Crystal record: FrLiHgSe2 (I-4m2)

The starting structure is a guess, made by putting other elements into another crystal's structure, with its cell estimated from like compounds, by learned potentials and a fit to DFT's volumes.

VASP relaxed the cell in HSE06, with PBE PAW potentials (Li_sv, Se, Hg, Fr_sv), a 520 eV cutoff, Gaussian smearing of 0.02 eV, 25% exact exchange screened at 0.2 1/Å, and energies, forces and stresses corrected to twice the k-points along each axis by r2SCAN's change. A copy was also relaxed with r2SCAN (VASP) and the machine-learned potential PET-MAD-S 1.6.

Computing times, on virtual CPUs of a shared AMD EPYC server
Method | k-points | One run
HSE06 (VASP) | 3×3×3 | 6.6 min on 1 CPU
r2SCAN (VASP) | 6×6×6 | 2.8 min on 1 CPU
SCAN (VASP) | 6×6×6 | 4 min on 1 CPU
r2SCAN0 (VASP) | 3×3×3 | 2.3 min on 2 CPUs
HSE06+BSE (VASP) | 7×7×7 | 76 min on 16 CPUs
PET-MAD-S 1.6 | n/a | under 1 s on 1 CPU
One run is the wall time to compute the 5-atom cell from scratch, at fixed geometry with those k-points, plus any analysis of its bands, orbitals and charges, which differs between methods. Semilocal runs correct the energies, forces and stresses of HSE06 (VASP) for a coarse k-mesh, and a single run's time leaves them out. The time of a method with +BSE in its name includes its semilocal bands and screening, but not the run whose gap it borrows.

Spin-orbit coupling is left out of the properties listed below, though the crystal holds Hg. Optical values are for the mean permittivity over polarisations, from direct transitions, broadened by 0.1 eV or more, and lack excitons, local fields and phonons. They have a k-mesh of their own (12×12×12), which can leave them a few per cent off. For HSE06 they come from its own bands, often on a coarser mesh. The onset of absorption is not the band gap. In tests on known crystals, it was typically 23% too low in PBEsol and 8% too low in r2SCAN, but 9% too high with the hybrid HSE06. The HSE06 k-mesh is coarse, which can put its gap about 0.1 eV off.

{"space_group": "I-4m2 (No. 119)", "abc_angstrom": [4.435, 4.435, 15.071], "angles": [90, 90, 90], "sites": [["Li", "2d", 0.5, 0, 0.25], ["Se", "4e", 0, 0, 0.3513], ["Hg", "2c", 0, 0.5, 0.25], ["Fr", "2a", 0, 0, 0]]}

Band gap (eV): HSE06 gives 1.62, r2SCAN gives 1.16
Formation energy (eV/atom): HSE06 gives −0.986, r2SCAN gives −1.034, PET-MAD-S 1.6 gives −1.016
Volume per atom (Å³): HSE06 gives 29.65, r2SCAN gives 29.56, PET-MAD-S 1.6 gives 30.28
Onset of strong absorption (10 per μm), in eV: HSE06 gives 2.86, r2SCAN gives 2.30

In HSE06 the gap is direct; the valence edge is mainly Se p; the conduction edge is mainly Hg s, Se s and Se p. r2SCAN0 typically makes a semiconductor's gap 0.7 eV too wide. The hybrid r2SCAN0 in the program VASP disagrees on the band gap, giving 2.44 eV. All-electron WC in the program FLEUR disagrees on the band gap, giving 0.69 eV.

At 0 K, PBEsol in the program VASP finds no imaginary vibration at the zone centre.